Relaxed structures from a DFT study of CH2N adsorbed on Si-terminated tetragonal MoSi2(112)

They can include metastable forms and reference structures, such as a clean host or a free molecule. Learned potentials proposed many of the starting structures, and made any amorphous part.

A slab (CH2Mo24NSi60), relaxed in rev-vdW-DF2 with the first 48 atoms held:
88
Lattice="12.8556 0 0 -3.222 9.6417 0 0 0 25" pbc="T T F"
Si 3.178 3.18 6
Si 9.606 3.18 6
Si -0.039 6.394 6
Si 6.389 6.394 6
Si 3.172 9.608 6
Si 9.6 9.608 6
Si 5.609 2.397 6.673
Si 12.036 2.397 6.673
Si 2.392 5.611 6.673
Si 8.82 5.611 6.673
Si -0.825 8.825 6.673
Si 5.603 8.825 6.673
Mo 1.581 1.583 7.321
Mo 8.009 1.583 7.321
Mo 4.793 4.797 7.321
Mo 11.22 4.797 7.321
Mo 1.576 8.011 7.321
Mo 8.004 8.011 7.321
Si 3.982 0.769 7.968
Si 10.41 0.769 7.968
Si 0.765 3.983 7.968
Si 7.193 3.983 7.968
Si 3.977 7.197 7.968
Si 10.404 7.197 7.968
Si 3.196 3.199 8.641
Si 9.624 3.199 8.641
Si -0.02 6.413 8.641
Si 6.407 6.413 8.641
Si 3.191 9.627 8.641
Si 9.619 9.627 8.641
Mo 5.597 2.385 9.289
Mo 12.024 2.385 9.289
Mo 2.38 5.599 9.289
Mo 8.808 5.599 9.289
Mo -0.836 8.813 9.289
Mo 5.591 8.813 9.289
Si 1.57 1.571 9.937
Si 7.997 1.571 9.937
Si 4.781 4.785 9.937
Si 11.209 4.785 9.937
Si 1.564 7.999 9.937
Si 7.992 7.999 9.937
Si 4 0.787 10.609
Si 10.428 0.787 10.609
Si 0.784 4.001 10.609
Si 7.212 4.001 10.609
Si 3.995 7.215 10.609
Si 10.423 7.215 10.609
Mo 3.194 3.194 11.289
Mo 9.623 3.195 11.255
Mo -0.033 6.397 11.257
Mo 6.393 6.411 11.259
Mo 3.179 9.622 11.27
Mo 9.604 9.618 11.268
Si 12.046 2.393 11.849
Si 8.831 5.624 11.842
Si -0.837 8.826 11.848
Si 5.609 2.386 11.884
Si 2.407 5.593 11.851
Si 5.604 8.817 11.877
Si 8.03 1.651 12.552
Si 1.515 7.97 12.587
Si 4.795 4.802 12.74
Si 11.211 4.811 12.745
Si 1.57 1.595 12.754
Si 7.973 8.016 12.764
Mo 7.223 4.027 13.13
Mo 4.031 0.788 13.174
Mo 10.423 0.82 13.188
Mo 0.809 4.013 13.178
Mo -2.411 7.238 13.173
Mo 4.018 7.255 13.188
Si 12.77 0 13.862
Si 3.206 3.206 13.896
Si 9.541 3.213 13.858
Si -0.063 6.429 13.872
Si 6.35 6.426 13.874
Si 2.863 9.331 14.004
Si 11.913 2.631 14.309
Si 2.323 5.796 14.318
Si 8.717 5.793 14.3
Si -0.915 9.038 14.326
Si 5.663 2.488 14.429
Si 5.349 9.267 14.428
N 7.136 0.357 15.252
C 6.733 1.619 15.869
H 7.591 2.276 16.081
H 6.175 1.426 16.801

A slab (CH2Mo24NSi60), relaxed in rev-vdW-DF2 with the first 48 atoms held:
88
Lattice="12.8556 0 0 -3.222 9.6417 0 0 0 25" pbc="T T F"
Si 3.178 3.18 6
Si 9.606 3.18 6
Si -0.039 6.394 6
Si 6.389 6.394 6
Si 3.172 9.608 6
Si 9.6 9.608 6
Si 5.609 2.397 6.673
Si 12.036 2.397 6.673
Si 2.392 5.611 6.673
Si 8.82 5.611 6.673
Si -0.825 8.825 6.673
Si 5.603 8.825 6.673
Mo 1.581 1.583 7.321
Mo 8.009 1.583 7.321
Mo 4.793 4.797 7.321
Mo 11.22 4.797 7.321
Mo 1.576 8.011 7.321
Mo 8.004 8.011 7.321
Si 3.982 0.769 7.968
Si 10.41 0.769 7.968
Si 0.765 3.983 7.968
Si 7.193 3.983 7.968
Si 3.977 7.197 7.968
Si 10.404 7.197 7.968
Si 3.196 3.199 8.641
Si 9.624 3.199 8.641
Si -0.02 6.413 8.641
Si 6.407 6.413 8.641
Si 3.191 9.627 8.641
Si 9.619 9.627 8.641
Mo 5.597 2.385 9.289
Mo 12.024 2.385 9.289
Mo 2.38 5.599 9.289
Mo 8.808 5.599 9.289
Mo -0.836 8.813 9.289
Mo 5.591 8.813 9.289
Si 1.57 1.571 9.937
Si 7.997 1.571 9.937
Si 4.781 4.785 9.937
Si 11.209 4.785 9.937
Si 1.564 7.999 9.937
Si 7.992 7.999 9.937
Si 4 0.787 10.609
Si 10.428 0.787 10.609
Si 0.784 4.001 10.609
Si 7.212 4.001 10.609
Si 3.995 7.215 10.609
Si 10.423 7.215 10.609
Mo 3.191 3.192 11.293
Mo 9.62 3.185 11.258
Mo -0.029 6.407 11.264
Mo 6.394 6.406 11.27
Mo 3.184 9.621 11.267
Mo 9.617 9.618 11.268
Si 8.821 5.62 11.842
Si 5.608 8.826 11.849
Si 5.604 2.404 11.887
Si 12.04 2.398 11.85
Si 2.397 5.62 11.868
Si -0.823 8.83 11.854
Si 1.575 1.575 12.718
Si 8.046 1.572 12.666
Si 4.824 4.826 12.739
Si 11.209 4.783 12.716
Si 1.578 8.032 12.672
Si 8.014 8.006 12.733
Mo 4.031 0.793 13.203
Mo 10.456 0.808 13.169
Mo 0.774 4.029 13.161
Mo 7.238 4.004 13.164
Mo -2.407 7.229 13.173
Mo 4.005 7.264 13.164
Si 9.625 3.154 13.86
Si 3.12 3.467 13.867
Si -0.031 6.384 13.852
Si 6.435 6.378 13.871
Si -3.208 9.614 13.862
Si 3.221 9.598 13.854
Si -0.734 2.404 14.348
Si 8.983 5.537 14.309
Si 5.755 8.771 14.331
Si 2.336 5.818 14.394
Si -0.694 8.764 14.354
Si 6.087 2.229 14.519
N 3.901 2.216 14.772
C 4.768 2.272 15.925
H 4.718 1.367 16.546
H 4.691 3.195 16.519

A slab (CH2Mo24NSi60), relaxed in rev-vdW-DF2 with the first 48 atoms held:
88
Lattice="12.8556 0 0 -3.222 9.6417 0 0 0 25" pbc="T T F"
Si 3.178 3.18 6
Si 9.606 3.18 6
Si -0.039 6.394 6
Si 6.389 6.394 6
Si 3.172 9.608 6
Si 9.6 9.608 6
Si 5.609 2.397 6.673
Si 12.036 2.397 6.673
Si 2.392 5.611 6.673
Si 8.82 5.611 6.673
Si -0.825 8.825 6.673
Si 5.603 8.825 6.673
Mo 1.581 1.583 7.321
Mo 8.009 1.583 7.321
Mo 4.793 4.797 7.321
Mo 11.22 4.797 7.321
Mo 1.576 8.011 7.321
Mo 8.004 8.011 7.321
Si 3.982 0.769 7.968
Si 10.41 0.769 7.968
Si 0.765 3.983 7.968
Si 7.193 3.983 7.968
Si 3.977 7.197 7.968
Si 10.404 7.197 7.968
Si 3.196 3.199 8.641
Si 9.624 3.199 8.641
Si -0.02 6.413 8.641
Si 6.407 6.413 8.641
Si 3.191 9.627 8.641
Si 9.619 9.627 8.641
Mo 5.597 2.385 9.289
Mo 12.024 2.385 9.289
Mo 2.38 5.599 9.289
Mo 8.808 5.599 9.289
Mo -0.836 8.813 9.289
Mo 5.591 8.813 9.289
Si 1.57 1.571 9.937
Si 7.997 1.571 9.937
Si 4.781 4.785 9.937
Si 11.209 4.785 9.937
Si 1.564 7.999 9.937
Si 7.992 7.999 9.937
Si 4 0.787 10.609
Si 10.428 0.787 10.609
Si 0.784 4.001 10.609
Si 7.212 4.001 10.609
Si 3.995 7.215 10.609
Si 10.423 7.215 10.609
Mo 9.623 3.204 11.236
Mo 3.181 3.186 11.274
Mo -0.022 6.416 11.294
Mo 6.397 6.391 11.268
Mo 3.193 9.64 11.308
Mo 9.608 9.616 11.277
Si 12.026 2.384 11.861
Si 5.538 2.451 11.858
Si 2.399 5.606 11.867
Si 8.816 5.604 11.858
Si -0.819 8.795 11.852
Si 5.653 8.759 11.851
Si 8.088 1.674 12.489
Si 1.591 8.036 12.479
Si 1.559 1.613 12.697
Si 11.188 4.791 12.684
Si 4.79 4.758 12.826
Si 7.97 8.008 12.765
Mo 3.997 0.762 13.181
Mo 10.402 0.821 13.162
Mo 0.786 4.018 13.152
Mo 7.237 3.991 13.17
Mo -2.394 7.218 13.2
Mo 3.986 7.224 13.161
Si 12.676 0.018 13.885
Si 3.209 3.142 13.901
Si 9.572 3.233 13.857
Si 6.292 6.418 13.908
Si -0.14 6.268 14.028
Si 6.217 1.72 14.101
Si 4.947 9.427 14.091
Si 11.909 2.663 14.329
Si 8.67 5.85 14.322
Si -1.104 9.183 14.265
Si 2.376 5.668 14.351
Si 2.45 8.866 14.546
N 1.141 6.628 15.256
C 1.544 7.837 15.962
H 0.677 8.408 16.33
H 2.207 7.583 16.803

A slab (CH2Mo24NSi60), relaxed in rev-vdW-DF2 with the first 48 atoms held:
88
Lattice="12.8556 0 0 -3.222 9.6417 0 0 0 25" pbc="T T F"
Si 3.178 3.18 6
Si 9.606 3.18 6
Si -0.039 6.394 6
Si 6.389 6.394 6
Si 3.172 9.608 6
Si 9.6 9.608 6
Si 5.609 2.397 6.673
Si 12.036 2.397 6.673
Si 2.392 5.611 6.673
Si 8.82 5.611 6.673
Si -0.825 8.825 6.673
Si 5.603 8.825 6.673
Mo 1.581 1.583 7.321
Mo 8.009 1.583 7.321
Mo 4.793 4.797 7.321
Mo 11.22 4.797 7.321
Mo 1.576 8.011 7.321
Mo 8.004 8.011 7.321
Si 3.982 0.769 7.968
Si 10.41 0.769 7.968
Si 0.765 3.983 7.968
Si 7.193 3.983 7.968
Si 3.977 7.197 7.968
Si 10.404 7.197 7.968
Si 3.196 3.199 8.641
Si 9.624 3.199 8.641
Si -0.02 6.413 8.641
Si 6.407 6.413 8.641
Si 3.191 9.627 8.641
Si 9.619 9.627 8.641
Mo 5.597 2.385 9.289
Mo 12.024 2.385 9.289
Mo 2.38 5.599 9.289
Mo 8.808 5.599 9.289
Mo -0.836 8.813 9.289
Mo 5.591 8.813 9.289
Si 1.57 1.571 9.937
Si 7.997 1.571 9.937
Si 4.781 4.785 9.937
Si 11.209 4.785 9.937
Si 1.564 7.999 9.937
Si 7.992 7.999 9.937
Si 4 0.787 10.609
Si 10.428 0.787 10.609
Si 0.784 4.001 10.609
Si 7.212 4.001 10.609
Si 3.995 7.215 10.609
Si 10.423 7.215 10.609
Mo 3.178 3.191 11.275
Mo 9.632 3.194 11.281
Mo -0.03 6.403 11.285
Mo 6.397 6.408 11.273
Mo 3.177 9.62 11.27
Mo 9.61 9.616 11.261
Si -0.775 2.364 11.804
Si 5.605 2.411 11.869
Si 2.399 5.609 11.88
Si 8.824 5.61 11.856
Si -0.836 8.842 11.866
Si 5.607 8.828 11.857
Si 1.562 8.047 12.641
Si 8.001 1.576 12.681
Si 11.212 4.848 12.696
Si 8.005 8.023 12.724
Si 1.575 1.597 12.751
Si 4.796 4.811 12.753
Mo 4.018 0.8 13.176
Mo 10.437 0.8 13.159
Mo 0.788 4.032 13.217
Mo 7.244 4.029 13.158
Mo -2.401 7.236 13.182
Mo 4.003 7.242 13.171
Si 12.825 0.035 13.865
Si 3.45 3.156 13.868
Si 9.487 3.218 13.882
Si -0.043 6.429 13.892
Si 6.366 6.43 13.872
Si 3.168 9.611 13.869
Si 11.761 2.721 14.188
Si 8.724 5.833 14.345
Si 5.611 8.93 14.344
Si 5.807 2.356 14.398
Si -0.858 8.948 14.375
Si 2.277 5.978 14.453
N 2.276 4.148 14.86
C 1.148 3.606 15.483
H 1.238 2.559 15.795
H 0.633 4.268 16.188

A slab (CH2Mo24NSi60), relaxed in rev-vdW-DF2 with the first 48 atoms held:
88
Lattice="12.8556 0 0 -3.222 9.6417 0 0 0 25" pbc="T T F"
Si 3.178 3.18 6
Si 9.606 3.18 6
Si -0.039 6.394 6
Si 6.389 6.394 6
Si 3.172 9.608 6
Si 9.6 9.608 6
Si 5.609 2.397 6.673
Si 12.036 2.397 6.673
Si 2.392 5.611 6.673
Si 8.82 5.611 6.673
Si -0.825 8.825 6.673
Si 5.603 8.825 6.673
Mo 1.581 1.583 7.321
Mo 8.009 1.583 7.321
Mo 4.793 4.797 7.321
Mo 11.22 4.797 7.321
Mo 1.576 8.011 7.321
Mo 8.004 8.011 7.321
Si 3.982 0.769 7.968
Si 10.41 0.769 7.968
Si 0.765 3.983 7.968
Si 7.193 3.983 7.968
Si 3.977 7.197 7.968
Si 10.404 7.197 7.968
Si 3.196 3.199 8.641
Si 9.624 3.199 8.641
Si -0.02 6.413 8.641
Si 6.407 6.413 8.641
Si 3.191 9.627 8.641
Si 9.619 9.627 8.641
Mo 5.597 2.385 9.289
Mo 12.024 2.385 9.289
Mo 2.38 5.599 9.289
Mo 8.808 5.599 9.289
Mo -0.836 8.813 9.289
Mo 5.591 8.813 9.289
Si 1.57 1.571 9.937
Si 7.997 1.571 9.937
Si 4.781 4.785 9.937
Si 11.209 4.785 9.937
Si 1.564 7.999 9.937
Si 7.992 7.999 9.937
Si 4 0.787 10.609
Si 10.428 0.787 10.609
Si 0.784 4.001 10.609
Si 7.212 4.001 10.609
Si 3.995 7.215 10.609
Si 10.423 7.215 10.609
Mo 3.19 3.191 11.295
Mo 9.611 3.187 11.254
Mo -0.024 6.402 11.271
Mo 6.4 6.398 11.254
Mo 3.184 9.625 11.254
Mo 9.616 9.617 11.268
Si 5.613 2.399 11.847
Si 12.04 2.385 11.849
Si 8.795 5.632 11.849
Si 5.618 8.833 11.845
Si 2.379 5.612 11.883
Si -0.828 8.823 11.878
Si 11.185 4.735 12.579
Si 1.646 8.036 12.56
Si 1.601 1.556 12.75
Si 4.795 4.798 12.744
Si 8.011 1.575 12.75
Si 8 7.997 12.764
Mo 4.019 7.229 13.133
Mo 4.027 0.788 13.195
Mo 10.448 0.807 13.169
Mo 0.79 4.033 13.18
Mo 7.225 4.022 13.173
Mo -2.389 7.235 13.182
Si 9.643 3.129 13.87
Si 3.186 3.196 13.902
Si 6.422 6.386 13.856
Si 3.191 9.587 13.855
Si 9.638 9.551 13.874
Si -0.316 6.08 14.009
Si -0.541 2.251 14.319
Si 5.702 2.399 14.308
Si 9.083 5.473 14.311
Si 5.674 8.82 14.314
Si 2.481 5.672 14.43
Si -0.382 8.572 14.428
N 0.351 7.139 15.252
C 1.616 6.745 15.868
H 2.271 7.607 16.073
H 1.43 6.193 16.803
